Relaxed point defects in Dy6SbO12 (R-3)

Each is one defect in a periodic cell, named by the atoms that it adds and removes. Nearby atoms may have rearranged, and its site needn't be the most stable one. Unless it was free, the lattice is the bulk crystal's, which may come from another functional.

One Sb vacancy (Dy36O72Sb5, net moment 1 μB), relaxed in r2SCAN:
113
Lattice="-4.803 -8.3838 -0.111 5.0882 -8.4269 9.2278 -14.4737 -13.7736 12.1345" pbc="T T T"
O -0.414 -3.884 2.01
Dy -7.282 -11.492 2.801
Dy -3.88 -10.543 3.237
Dy -3.142 -6.634 3.302
O -5.956 -9.872 3.506
O -5.419 -6.398 3.461
O -2.668 -8.687 3.635
O -1.559 -5.169 4.046
O 1.248 -4.338 4.11
O -7.93 -11.388 4.961
O -0.309 -9.602 5.075
O -6.75 -7.943 5.344
O -3.951 -10.226 5.431
O -3.49 -6.768 5.445
Dy -10.34 -14.457 5.763
Dy -6.199 -10.044 5.852
Dy -2.399 -8.748 5.922
Dy -6.975 -13.517 6.198
Dy -3.258 -12.2 6.206
Dy 0.938 -7.805 6.272
O -5.487 -12.006 6.64
O -2.637 -14.314 6.746
O -1.097 -7.102 6.74
O -9.075 -12.688 6.998
O -8.508 -9.776 7.047
O -1.499 -10.86 7.077
O 1.315 -10.042 7.183
O -10.062 -15.024 7.966
O -5.908 -9.486 8.085
O -3.057 -8.665 8.139
O -3.967 -15.899 8.544
O -6.731 -13.578 8.472
O -3.513 -12.245 8.481
Dy -12.136 -14.24 8.689
Dy -6.252 -15.62 8.896
Dy -5.584 -11.659 8.909
Sb -9.572 -16.636 9.031
Dy -2.655 -14.126 8.981
Dy -13.005 -17.653 9.199
O -0.628 -15.336 9.194
Dy -8.784 -13.194 9.242
Dy 0.982 -13.269 9.303
Dy -2.171 -10.68 9.255
Dy 1.72 -9.456 9.358
O -15.231 -17.611 9.612
O -5.315 -17.609 9.639
O -1.1 -12.696 9.704
O -7.599 -11.322 9.731
O -10.924 -12.714 9.79
O 2.162 -11.559 9.879
O -11.291 -16.196 10.046
O -1.269 -16.218 9.961
O -9.037 -18.247 10.071
O -8.421 -15.382 10.072
O -5.751 -15.155 11.132
O -5.142 -12.29 11.13
O -2.914 -14.303 11.214
O -6.524 -19.143 11.398
O -16.557 -19.154 11.483
O -3.229 -17.88 11.486
O -13.186 -17.85 11.52
O -8.701 -12.929 11.534
O 0.989 -13.194 11.597
Dy -15.557 -21.087 11.902
Dy -12.002 -19.832 11.88
Dy -15.302 -17.353 11.858
Dy -5.344 -17.278 12.007
Dy -1.303 -12.836 12.024
Sb -4.64 -13.887 12.202
Dy -8.597 -18.808 12.291
Dy -11.66 -16.425 12.304
Dy -8.016 -14.91 12.333
O -13.437 -14.178 12.27
Dy -1.98 -16.322 12.411
O -10.662 -18.247 12.711
O -10.321 -14.731 12.715
O -7.411 -16.962 12.75
O -17.83 -21.528 12.902
O -13.794 -15.289 12.994
O -11.11 -21.899 13.108
O -8.249 -21 13.094
O -4.069 -15.516 13.216
O -5.627 -20.749 14.11
O -15.529 -20.596 14.13
O -12.693 -19.715 14.106
O -5.095 -17.86 14.208
O -13.079 -23.486 14.488
O -8.703 -18.541 14.569
O -11.555 -16.336 14.555
Dy -15.125 -22.864 14.921
Dy -10.927 -18.404 14.994
Dy -7.18 -17.051 15.034
Sb -4.54 -19.483 15.221
Sb -14.337 -19.34 15.164
Dy -11.761 -21.886 15.33
Dy -7.982 -20.491 15.362
Dy -3.771 -16.049 15.439
O -10.642 -23.828 15.746
O -7.326 -22.555 15.765
O -10.229 -20.371 15.792
O -13.824 -20.991 16.176
O -6.245 -19.205 16.257
O -15.44 -26.273 17.119
O -12.61 -25.433 17.21
O -11.487 -21.967 17.634
O -8.643 -24.093 17.662
O -8.255 -20.756 17.719
Dy -10.864 -24.055 17.975
Dy -10.322 -20.084 17.951
Sb -14.302 -25.051 18.191
Dy -6.895 -19.138 18.491
O -13.836 -26.761 19.225
O -10.81 -23.666 20.3
